Relaxed surfaces of CsLuHgTe3 (Cmcm)

Miller indices refer to the conventional cell with roughly a = 4.5 Å, b = 17.3 Å, c = 11.8 Å. A slab's termination, or an adsorbate's site, needn't be the most stable one. Unless it was free, the lattice is the bulk crystal's, which may come from another functional.

A (010) slab (4 Cs, 4 Hg, 4 Lu and 12 Te atoms), relaxed in r2SCAN+rVV10:
24
Lattice="4.4214 0 0 0 11.6421 0 0 0 33.057" pbc="T T F"
Cs 0 2.911 8.54
Te 2.211 0.453 10.299
Te 2.211 5.368 10.299
Te 0 8.732 11.216
Hg 2.211 2.911 11.637
Lu 0 5.876 12.383
Lu 0 11.587 12.383
Hg 2.211 8.732 13.028
Te 0 2.911 13.438
Te 2.211 6.3 14.425
Te 2.211 11.163 14.425
Cs 0 8.732 16.5
Cs 2.211 2.911 16.557
Te 0 0.479 18.632
Te 0 5.342 18.632
Te 2.211 8.732 19.619
Hg 0 2.911 20.029
Lu 2.211 0.055 20.674
Lu 2.211 5.766 20.674
Hg 0 8.732 21.42
Te 2.211 2.911 21.841
Te 0 6.274 22.758
Te 0 11.189 22.758
Cs 2.211 8.732 24.517

A (130) slab (6 Cs, 6 Hg, 6 Lu and 18 Te atoms), relaxed in r2SCAN+rVV10 with the first 12 atoms held:
36
Lattice="10.6676 0 0 0 11.6421 0 0 0 25.7867" pbc="T T F"
Hg 4.414 2.911 11.653
Cs 8.429 2.911 12.017
Te 1.595 2.911 12.238
Te 5.418 0.451 12.45
Te 5.418 5.37 12.45
Lu 2.421 0 12.893
Lu 2.421 5.821 12.893
Te 10.092 6.272 13.337
Te 10.092 11.191 13.337
Te 3.247 8.732 13.549
Cs 7.081 8.732 13.77
Hg 0.428 8.732 14.134
Cs 0.52 2.911 8.468
Hg 7.334 2.911 8.47
Te 7.947 0.33 8.669
Te 4.36 2.911 8.738
Te 7.947 5.491 8.669
Lu 5.151 0.015 9.605
Lu 5.151 5.806 9.605
Te 5.875 8.732 9.638
Te 2.156 6.256 9.882
Te 2.156 11.208 9.882
Cs 9.806 8.732 10.006
Hg 3.214 8.732 10.601
Hg 1.628 2.911 15.186
Cs 5.703 2.911 15.781
Te 2.686 0.435 15.905
Te 2.686 5.387 15.905
Te 9.634 2.911 16.148
Lu 10.359 5.836 16.182
Lu 10.359 11.627 16.182
Te 0.482 8.732 17.048
Te 7.563 6.151 17.117
Te 7.563 11.312 17.117
Cs 4.323 8.732 17.318
Hg 8.175 8.732 17.317

A (110) slab (6 Cs, 6 Hg, 6 Lu and 18 Te atoms), relaxed in r2SCAN+rVV10:
36
Lattice="8.6429 0 0 0 11.6421 0 0 0 28.7988" pbc="T T F"
Hg 1.028 2.911 8.158
Te 1.204 0.276 8.36
Te 1.204 5.545 8.36
Cs 3.539 8.732 8.821
Te 6.721 2.911 9.77
Te 8.297 8.732 9.97
Lu 7.753 0.073 10.417
Lu 7.753 5.748 10.417
Cs 3.1 2.911 11.099
Te 5.035 6.276 11.669
Te 5.035 11.187 11.669
Hg 6.339 8.732 12.02
Hg 7.695 2.911 12.397
Te 0.417 0.521 13.001
Te 0.417 5.3 13.001
Cs 2.262 8.732 13.038
Te 5.366 2.911 14.124
Lu 6.381 0 14.399
Lu 6.381 5.821 14.399
Te 7.396 8.732 14.675
Cs 1.857 2.911 15.76
Te 3.702 6.342 15.798
Te 3.702 11.121 15.798
Hg 5.067 8.732 16.402
Hg 6.423 2.911 16.779
Te 7.727 0.455 17.13
Te 7.727 5.366 17.13
Cs 1.019 8.732 17.7
Lu 5.009 5.894 18.382
Lu 5.009 11.569 18.382
Te 4.465 2.911 18.829
Te 6.041 8.732 19.029
Cs 0.58 2.911 19.978
Te 2.915 6.097 20.439
Te 2.915 11.366 20.439
Hg 3.091 8.732 20.641

A (011) slab (6 Cs, 6 Hg, 6 Lu and 18 Te atoms), relaxed in r2SCAN+rVV10:
36
Lattice="4.4214 0 0 0 20.3663 0 0 0 31.6121" pbc="T T F"
Hg 0 1.307 8.721
Te 2.211 2.869 9.017
Te 0 19.084 9.512
Te 2.211 8.584 10.198
Lu 2.211 0.19 11.033
Cs 0 5.33 10.995
Cs 0 15.404 11.099
Lu 0 10.452 11.325
Te 2.211 12.405 11.514
Te 0 1.67 12.594
Te 2.211 18.048 12.831
Hg 2.211 8.106 12.914
Hg 0 19.58 13.868
Te 0 9.6 14.135
Te 2.211 5.661 14.209
Te 0 15.296 14.993
Cs 2.211 12.228 15.698
Lu 0 7.056 15.806
Lu 2.211 17.239 15.806
Cs 2.211 1.884 15.914
Te 0 19.183 16.619
Te 2.211 8.452 17.403
Te 0 4.513 17.477
Hg 0 14.899 17.744
Hg 2.211 6.007 18.698
Te 2.211 16.431 18.781
Te 0 12.443 19.018
Te 2.211 1.708 20.098
Lu 0 3.66 20.287
Cs 0 19.075 20.513
Cs 0 8.782 20.617
Lu 2.211 13.922 20.579
Te 2.211 5.529 21.414
Te 0 15.395 22.1
Te 2.211 11.243 22.595
Hg 0 12.805 22.891
